Relaxed surfaces of Cu2SnS3 (Cc)

Miller indices refer to the conventional cell with roughly a = 6.7 Å, b = 11.5 Å, c = 6.7 Å, beta = 109.5°. A slab's termination, or an adsorbate's site, needn't be the most stable one. Unless it was free, the lattice is the bulk crystal's, which may come from another functional.

A (010) slab with Sn2 beyond the crystal's formula (20 Cu, 30 S and 12 Sn atoms), relaxed in r2SCAN:
62
Lattice="6.6419 0 0 2.1604 12.5548 0 0 0 27.9178" pbc="T T F"
Sn 5.603 2.96 6.847
S 3.135 2.511 7.145
Sn 3.277 9.752 7.104
S 5.522 5.583 7.186
S 7.703 8.692 7.245
Cu 7.437 6.583 7.808
Cu 3.54 0.73 8.239
Sn 2.34 12.29 8.96
Cu 2.137 3.067 9.109
Cu 6.588 9.377 9.075
S 6.598 2.312 9.227
S 2.048 5.398 9.212
Sn 4.332 6.233 9.181
S 4.381 8.708 9.287
S 6.545 11.652 9.337
S 7.746 8.586 10.948
Cu 3.209 0.041 11.034
S 3.317 2.323 10.961
Cu 5.461 3.133 11.034
Cu 7.643 6.299 11.025
Cu 3.213 9.478 11.122
S 5.514 5.437 11.169
S 3.257 11.753 11.232
Sn 2.085 3.079 12.894
S 2.188 5.589 12.916
Sn 6.496 9.345 12.866
S 6.588 11.857 12.934
Cu 6.63 0.058 13.008
S 6.427 2.334 12.991
Cu 4.415 6.311 12.974
S 4.2 8.596 13.006
Cu 5.528 3.169 14.928
S 5.326 5.455 14.895
Cu 3.273 9.477 14.922
S 3.061 11.752 14.94
S 3.305 2.44 15.005
Sn 7.617 6.222 15.036
S 7.709 8.729 14.979
Sn 5.365 12.479 15.037
S 6.627 2.295 16.736
S 4.38 8.616 16.697
Cu 4.336 6.34 16.782
Cu 2.113 3.16 16.887
S 2.225 5.447 16.945
Cu 6.493 9.458 16.889
Cu 8.741 12.545 16.892
S 6.596 11.738 16.979
S 5.504 5.568 18.615
S 7.667 8.509 18.582
S 3.159 2.261 18.702
Sn 5.443 3.095 18.723
S 3.233 11.724 18.701
Cu 7.713 6.232 18.827
Cu 5.406 12.488 18.82
Sn 3.46 9.144 18.967
Cu 6.823 10.132 19.696
Cu 1.904 3.45 20.104
S 6.634 2.444 20.718
S 2.186 5.558 20.661
Sn 4.408 6.606 20.808
S 6.41 11.918 20.777
Sn 2.233 12.379 21.073

A (010) slab with Cu2S2Sn2 beyond the crystal's formula (22 Cu, 32 S and 12 Sn atoms), relaxed in r2SCAN:
66
Lattice="6.6419 0 0 2.1604 12.5548 0 0 0 31.4792" pbc="T T F"
Cu 2.447 7.981 8.388
Sn 2.318 2.993 8.512
Sn 6.924 9.365 8.71
S 6.58 2.526 8.891
S 4.464 8.814 8.934
S 2.217 5.783 8.978
S 6.728 11.911 8.97
Cu 6.485 0.439 9.566
Cu 4.241 6.708 9.648
Cu 5.565 3.102 10.825
Cu 3.304 9.425 10.83
S 3.324 2.471 10.954
S 5.403 5.431 11.003
Sn 7.661 6.303 11.046
S 3.197 11.743 10.958
Sn 5.487 12.553 10.984
S 7.714 8.79 11.133
S 6.691 2.355 12.694
S 4.425 8.644 12.737
Cu 6.631 0.066 12.793
Cu 2.168 3.195 12.805
Cu 4.353 6.358 12.809
Cu 6.513 9.534 12.941
S 2.231 5.49 12.975
S 6.648 11.812 12.989
Sn 5.452 3.092 14.629
S 3.146 2.377 14.735
S 5.536 5.61 14.689
Sn 3.191 9.384 14.669
S 3.306 11.893 14.696
Cu 3.348 0.094 14.788
Cu 7.736 6.364 14.759
S 7.536 8.649 14.801
Cu 2.229 3.215 16.659
S 2.017 5.501 16.668
Cu 6.613 9.519 16.709
S 6.423 11.802 16.713
S 6.664 2.472 16.752
Sn 4.312 6.241 16.798
S 4.417 8.754 16.78
Sn 8.731 12.512 16.82
S 3.354 2.351 18.46
Cu 7.632 6.393 18.522
S 7.762 8.673 18.492
Cu 3.286 0.056 18.648
Cu 5.478 3.215 18.629
S 5.546 5.502 18.728
Cu 3.263 9.484 18.684
S 3.325 11.772 18.758
S 2.193 5.648 20.327
S 6.525 2.291 20.44
Sn 2.142 3.161 20.392
S 4.313 8.601 20.514
Sn 6.601 9.414 20.493
S 6.598 11.888 20.503
Cu 4.424 6.282 20.635
Cu 2.199 12.519 20.627
Cu 5.365 3.564 21.801
Cu 3.115 9.854 21.902
S 3.339 2.638 22.461
S 5.586 5.665 22.528
S 7.844 8.767 22.505
S 3.209 11.945 22.563
Sn 1.402 6.219 22.753
Sn 5.59 12.412 22.943
Cu 3.567 4.832 23.064

A (010) slab with Cu2SSn beyond the crystal's formula (20 Cu, 28 S and 10 Sn atoms), relaxed in r2SCAN:
58
Lattice="6.6419 0 0 2.1604 12.5548 0 0 0 27.9178" pbc="T T F"
Sn 3.267 9.199 6.853
S 7.437 8.774 7.14
S 3.166 11.866 7.085
Cu 5.064 11.953 8.024
Cu 7.801 7.005 8.291
Sn 4.775 6.172 8.879
S 6.521 2.542 9.073
Cu 6.545 9.33 9.142
Sn 0.025 0.139 9.178
S 2.289 5.435 9.232
S 4.314 8.717 9.25
S 6.619 11.656 9.418
Cu 1.845 3.296 9.69
S 3.42 2.354 10.975
Cu 5.569 3.261 11.022
Cu 7.707 6.303 10.955
S 7.75 8.6 10.977
Cu 3.243 0.083 11.07
Cu 3.205 9.504 11.071
S 5.559 5.531 11.207
S 3.29 11.803 11.189
Sn 2.14 3.092 12.897
S 2.244 5.603 12.898
Sn 6.5 9.39 12.884
Cu 0.045 0.101 13.01
S 6.472 2.376 12.986
Cu 4.439 6.378 12.975
S 4.199 8.658 12.993
S 6.622 11.896 12.969
Cu 5.586 3.24 14.925
S 5.328 5.513 14.913
Cu 3.298 9.512 14.924
S 3.102 11.79 14.934
S 3.377 2.474 14.998
Sn 7.637 6.234 14.99
S 7.732 8.743 14.969
Sn 5.402 12.523 15.066
S 6.686 2.388 16.703
S 4.405 8.659 16.733
Cu 4.335 6.356 16.826
Cu 0.04 0.118 16.911
S 2.231 5.462 16.916
Cu 6.518 9.492 16.857
Cu 2.19 3.169 16.954
S 6.699 11.761 16.965
Cu 2.96 0.151 18.243
S 7.736 8.513 18.511
S 5.438 5.569 18.649
S 3.411 2.292 18.672
Sn 3.303 9.549 18.747
Cu 7.665 6.187 18.75
S 3.155 11.952 18.857
Sn 5.904 3.024 19.029
Cu 2.279 3.86 19.612
Cu 6.184 8.808 19.907
S 1.916 5.633 20.754
S 4.284 8.713 20.839
Sn 4.387 6.046 21.044

A (010) slab with Cu2SSn beyond the crystal's formula (16 Cu, 22 S and 8 Sn atoms), relaxed in r2SCAN:
46
Lattice="6.6419 0 0 2.1604 12.5548 0 0 0 26.026" pbc="T T F"
S 7.591 8.858 6.938
Cu 1.46 6.985 7.881
Cu 2.872 9.066 7.851
Sn 2.223 2.684 8.625
S 6.448 2.479 8.954
S 2.278 5.462 9.14
Sn 6.641 9.549 9.105
S 6.651 11.99 9.147
S 4.392 8.616 9.255
Cu 6.477 0.441 9.748
Cu 4.194 6.472 9.768
Cu 5.547 2.968 10.971
S 3.259 2.436 11.087
Cu 3.271 9.425 11.12
S 3.142 11.719 11.129
S 5.412 5.313 11.164
Sn 7.663 6.17 11.17
S 7.733 8.727 11.195
Sn 3.25 0.002 11.269
S 6.665 2.311 12.86
Cu 4.367 6.284 12.949
S 4.449 8.58 12.903
Cu 6.599 0.023 13.022
Cu 2.155 3.124 13.003
S 2.245 5.428 13.104
Cu 6.569 9.457 13.065
S 6.629 11.739 13.17
S 3.178 2.196 14.842
Sn 5.444 3.007 14.809
S 5.533 5.573 14.837
Sn 3.227 9.441 14.79
Cu 1.079 6.26 14.89
S 7.612 8.564 14.909
S 3.226 11.869 14.921
Cu 5.504 12.418 15.06
Cu 1.974 3.338 16.26
Cu 6.454 9.855 16.274
S 2.184 5.481 16.772
S 6.697 2.331 16.866
Sn 4.441 6.398 16.92
S 4.468 8.847 16.887
S 6.413 11.894 17.066
Sn 2.186 12.131 17.394
Cu 5.886 3.846 18.138
Cu 7.309 5.921 18.182
S 5.385 5.715 19.093

A (001) slab with H added as an adsorbate (8 Cu, 1 H, 12 S and 4 Sn atoms), relaxed in RPBE with the first 15 atoms held:
25
Lattice="6.7938 0 0 -3.3969 5.8856 0 0 0 24.7923" pbc="T T F"
Sn -2.35 4.86 5.43
Cu 4.549 1.027 6.568
Cu 1.079 3.03 6.556
S 2.265 1.079 6.687
S -1.157 2.981 6.758
S 2.226 4.949 6.765
Cu -1.206 2.9 9.103
Cu 2.271 4.924 9.11
Sn 2.164 1.083 9.214
S 0.011 4.811 9.859
S -0.179 0.993 9.977
S 3.413 3.061 9.977
Cu 0.024 0.962 12.322
Cu 3.341 2.986 12.315
Sn -0.083 4.802 12.426
S 4.546 1.066 13.08
S 1.162 2.819 13.184
S -2.424 4.893 13.174
Cu 0.997 2.787 15.548
Cu -2.139 4.93 15.545
Sn 4.394 1.158 15.657
S 2.274 4.826 16.122
S 2.108 0.987 16.432
S -1.119 3.056 16.421
H 2.219 4.938 17.473

A (001) slab with H added as an adsorbate (8 Cu, 1 H, 12 S and 4 Sn atoms), relaxed in RPBE with the first 15 atoms held:
25
Lattice="6.7938 0 0 -3.3969 5.8856 0 0 0 24.7923" pbc="T T F"
Sn -2.35 4.86 5.43
Cu 4.549 1.027 6.568
Cu 1.079 3.03 6.556
S 2.265 1.079 6.687
S -1.157 2.981 6.758
S 2.226 4.949 6.765
Cu -1.206 2.9 9.103
Cu 2.271 4.924 9.11
Sn 2.164 1.083 9.214
S 0.011 4.811 9.859
S -0.179 0.993 9.977
S 3.413 3.061 9.977
Cu 0.024 0.962 12.322
Cu 3.341 2.986 12.315
Sn -0.083 4.802 12.426
S 4.554 1.049 13.105
S 1.163 2.808 13.149
S -2.426 4.889 13.194
Cu 1.757 2.967 15.333
Cu -2.411 4.956 15.555
Sn 4.406 0.862 15.699
H -0.23 2.837 16.243
S 2.081 0.961 16.337
S 2.258 4.825 16.477
S -1.523 3.011 16.669

A (001) slab with N added as an adsorbate (8 Cu, 1 N, 12 S and 4 Sn atoms), relaxed in RPBE with the first 15 atoms held:
25
Lattice="6.7938 0 0 -3.3969 5.8856 0 0 0 24.7923" pbc="T T F"
Sn -2.35 4.86 5.43
Cu 4.549 1.027 6.568
Cu 1.079 3.03 6.556
S 2.265 1.079 6.687
S -1.157 2.981 6.758
S 2.226 4.949 6.765
Cu -1.206 2.9 9.103
Cu 2.271 4.924 9.11
Sn 2.164 1.083 9.214
S 0.011 4.811 9.859
S -0.179 0.993 9.977
S 3.413 3.061 9.977
Cu 0.024 0.962 12.322
Cu 3.341 2.986 12.315
Sn -0.083 4.802 12.426
S 4.54 1.044 13.095
S 1.157 2.812 13.174
S -2.43 4.884 13.178
Cu 1.452 3.172 15.459
Cu -2.26 5.31 15.465
Sn 4.513 0.984 15.756
S 2.162 1.171 16.465
S -0.642 3.833 16.46
S 2.446 4.926 16.474
N -1.381 2.53 16.917

A (001) slab with N added as an adsorbate (8 Cu, 1 N, 12 S and 4 Sn atoms), relaxed in RPBE with the first 15 atoms held:
25
Lattice="6.7938 0 0 -3.3969 5.8856 0 0 0 24.7923" pbc="T T F"
S 2.135 0.98 5.978
S -1.095 3.046 5.985
S 2.294 4.812 5.981
Sn 4.512 0.993 6.583
Cu 1.123 2.938 6.681
Cu -2.299 4.911 6.678
S 1.165 2.825 9.103
S -2.426 4.893 9.103
S 4.557 1.075 9.22
Sn -0.083 4.802 9.866
Cu 0.024 0.962 9.97
Cu 3.341 2.986 9.977
S -0.179 0.993 12.315
S 3.413 3.061 12.316
S 0.011 4.811 12.433
Sn 2.16 1.065 13.17
Cu -1.23 2.893 13.183
Cu 2.396 4.924 13.235
N 1.872 1.483 15.22
S -1.241 2.926 15.528
Cu 0.973 3.14 15.588
S 2.328 4.911 15.569
Cu 4.731 0.934 16.1
S 2.509 0.75 16.568
Sn -2.444 4.468 17.18

A (001) slab with N added as an adsorbate (8 Cu, 1 N, 12 S and 4 Sn atoms), relaxed in RPBE with the first 15 atoms held:
25
Lattice="6.7938 0 0 -3.3969 5.8856 0 0 0 24.7923" pbc="T T F"
Sn -2.35 4.86 5.43
Cu 4.549 1.027 6.568
Cu 1.079 3.03 6.556
S 2.265 1.079 6.687
S -1.157 2.981 6.758
S 2.226 4.949 6.765
Cu -1.206 2.9 9.103
Cu 2.271 4.924 9.11
Sn 2.164 1.083 9.214
S 0.011 4.811 9.859
S -0.179 0.993 9.977
S 3.413 3.061 9.977
Cu 0.024 0.962 12.322
Cu 3.341 2.986 12.315
Sn -0.083 4.802 12.426
S 4.529 1.033 13.041
S 1.142 2.82 13.214
S -2.426 4.88 13.174
Cu -2.506 5.4 15.412
Cu 1.536 3.007 15.532
Sn 4.604 1.166 15.71
S 2.198 1.02 16.425
S 2.332 4.926 16.415
S -0.637 3.43 16.814
N -0.61 3.382 18.304

A (001) slab (8 Cu, 12 S and 4 Sn atoms), relaxed in RPBE with the first 15 atoms held:
24
Lattice="6.7938 0 0 -3.3969 5.8856 0 0 0 24.7923" pbc="T T F"
Sn -2.35 4.86 5.43
Cu 4.549 1.027 6.568
Cu 1.079 3.03 6.556
S 2.265 1.079 6.687
S -1.157 2.981 6.758
S 2.226 4.949 6.765
Cu -1.206 2.9 9.103
Cu 2.271 4.924 9.11
Sn 2.164 1.083 9.214
S 0.011 4.811 9.859
S -0.179 0.993 9.977
S 3.413 3.061 9.977
Cu 0.024 0.962 12.322
Cu 3.341 2.986 12.315
Sn -0.083 4.802 12.426
S 4.534 1.037 13.051
S 1.159 2.807 13.164
S -2.436 4.884 13.167
Cu 1.108 2.907 15.591
Cu -2.314 4.882 15.595
Sn 4.492 0.957 15.691
S 2.12 0.945 16.304
S -1.114 3.011 16.279
S 2.273 4.78 16.298

A (13-1) slab (16 Cu, 24 S and 8 Sn atoms), relaxed in r2SCAN+rVV10 with the first 24 atoms held:
48
Lattice="7.632 0 0 1.9346 9.9367 0 0 0 24.5789" pbc="T T F"
S 1.936 2.656 10.265
S 3.942 6.059 10.261
S 7.547 6.173 10.26
S 9.463 9.504 10.287
S 5.859 9.465 10.394
S 5.752 2.806 10.478
Sn 1.835 4.935 11.015
Cu 3.846 1.724 11.105
Cu 7.662 1.702 11.073
Cu 5.794 4.995 11.137
Cu 7.711 8.283 11.102
Sn 3.752 8.377 11.199
S 7.74 1.634 13.38
S 3.713 1.748 13.379
S 5.63 5.079 13.406
S 7.669 8.167 13.385
S 2.025 5.04 13.514
S 3.853 8.317 13.598
Sn 5.633 0.51 14.134
Cu 3.877 3.857 14.222
Cu 1.947 7.236 14.224
Cu 5.763 7.214 14.193
Cu 1.96 0.57 14.256
Sn 7.55 3.952 14.319
S 5.837 0.571 7.215
S 1.804 0.665 7.187
S 3.731 3.965 7.209
S 7.742 3.974 7.209
S 5.762 7.088 7.195
S 1.931 7.229 7.411
Cu 3.796 6.141 7.826
Sn 5.684 9.386 7.85
Cu 1.919 2.799 7.938
Cu 7.724 6.144 7.939
Sn 5.739 2.937 8.026
Cu 2.041 9.337 7.993
S 3.883 3.915 16.514
S 1.957 7.17 16.52
S 5.733 7.246 16.483
S 2.004 0.612 16.551
S 5.886 0.586 16.586
Cu 1.999 2.804 16.716
Cu 5.76 2.808 16.717
Cu 7.641 6.164 16.716
Cu 2.104 9.352 16.657
S 7.704 3.921 16.761
Sn 3.837 6.081 17.861
Sn 5.77 9.412 17.882

A (11-1) slab (12 Cu, 18 S and 6 Sn atoms), relaxed in r2SCAN+rVV10 with the first 16 atoms held:
36
Lattice="6.6119 0 0 2.1921 7.3104 0 0 0 28.9477" pbc="T T F"
Cu 6.305 0.105 12.035
Cu 7.434 3.751 12.018
S 2.934 2.978 12.385
S 4.073 6.841 12.498
Cu 3.065 1.109 13.697
Sn 3.995 4.665 13.735
S 5.173 0.305 14.003
S 6.425 4.135 14.06
Sn 6.401 1.942 15.27
Cu 7.431 5.767 15.346
S 2.072 1.363 15.74
S 2.942 5.086 15.852
Cu 3.001 3.079 16.929
Cu 4.13 6.724 16.913
S 6.242 5.951 17.28
S 5.189 2.504 17.393
S 7.583 3.683 7.428
S 8.372 7.283 7.524
Cu 5.665 4.245 8.138
Sn 0.669 1.647 8.718
Cu 1.731 5.415 8.727
S 3.098 1.153 9.168
S 3.902 4.675 9.249
Sn 5.284 6.347 10.33
Cu 4.157 2.737 10.45
S 6.286 2.095 10.949
S 7.553 5.702 10.889
Sn 5.195 0.297 18.632
Cu 6.331 4.083 18.654
S 1.897 3.47 18.889
S 3.141 7.089 18.946
Cu 2.317 1.45 19.642
S 5.364 4.591 20.637
S 4.069 0.569 20.739
Cu 4.77 2.57 20.703
Sn 2.892 5.041 20.681

A (100) slab (16 Cu, 24 S and 8 Sn atoms), relaxed in r2SCAN+rVV10 with the first 24 atoms held:
48
Lattice="6.634 0 0 0 11.4512 0 0 0 24.5606" pbc="T T F"
Sn 5.513 1.067 10.254
Cu 2.287 2.882 10.328
Cu 5.604 8.569 10.328
Sn 2.196 10.384 10.254
Cu 5.578 4.793 10.384
Cu 2.261 6.659 10.384
S 1.156 4.755 10.965
S 4.473 6.696 10.965
S 1.201 1.036 11.192
S 4.403 2.993 11.164
S 1.086 8.458 11.164
S 4.518 10.415 11.192
Cu 4.492 2.844 13.442
Sn 1.084 4.658 13.369
Sn 4.401 6.793 13.369
Cu 1.175 8.607 13.442
Cu 1.149 0.933 13.498
Cu 4.466 10.518 13.498
S 3.361 0.971 14.079
S 0.044 10.48 14.079
S 6.609 2.732 14.278
S 3.406 4.69 14.306
S 0.089 6.761 14.306
S 3.292 8.719 14.278
Sn 3.375 4.731 6.699
Sn 0.058 6.72 6.699
Cu 3.406 0.976 7.816
S 5.645 0.983 7.811
Cu 0.088 10.475 7.816
S 2.328 10.469 7.811
Cu 0.084 2.965 7.859
Cu 3.401 8.487 7.859
S 2.28 2.848 8.025
S 5.597 8.603 8.025
S 5.557 4.827 8.083
S 2.24 6.624 8.083
Sn 3.27 1.079 16.509
Sn 6.587 10.373 16.509
Cu 0.024 2.965 16.597
Cu 3.341 8.487 16.597
Cu 3.399 4.861 16.718
Cu 0.082 6.59 16.718
S 5.551 4.778 17.179
S 2.234 6.673 17.179
S 5.593 1.033 17.364
S 2.185 3.021 17.361
S 5.502 8.43 17.361
S 2.276 10.418 17.364
